Relaxed structures: Pd3NiS4

In Pd3NiS4, a fraction x of the Ni atoms was replaced by Mn. Every composition used one cell of 16 atoms with 2 of these sites, and the atoms and the lattice relaxed.

Pd3NiS4 (P42/m), relaxed in PBEsol (VASP):
{"group": "P4_2/m", "cell": {"a": 6.329, "c": 6.488}, "sites": [["Ni", "2c", 0, 0.5, 0], ["Pd", "2e", 0, 0, 0.25], ["Pd", "4j", 0.2591, 0.538, 0.5], ["S", "8k", 0.1813, 0.3192, 0.223]]}

Pd6MnNiS8 (P2/m), spin-polarized, relaxed in PBEsol (VASP):
{"group": "P2/m", "cell": {"a": 6.297, "b": 6.557, "c": 6.436, "beta": 92.04}, "sites": [["Mn", "1c", 0, 0, 0.5], ["Ni", "1e", 0.5, 0.5, 0], ["Pd", "2i", 0, 0.2523, 0], ["Pd", "2m", 0.4693, 0, 0.2598], ["Pd", "2n", 0.2627, 0.5, 0.5411], ["S", "4o", 0.1944, 0.2308, 0.3145], ["S", "4o", 0.3148, 0.2762, 0.819]]}

Pd3MnS4 (P42/m), spin-polarized, relaxed in PBEsol (VASP):
{"group": "P4_2/m", "cell": {"a": 6.403, "c": 6.618}, "sites": [["Mn", "2c", 0, 0.5, 0], ["Pd", "2e", 0, 0, 0.25], ["Pd", "4j", 0.2634, 0.5372, 0.5], ["S", "8k", 0.1924, 0.3111, 0.2328]]}
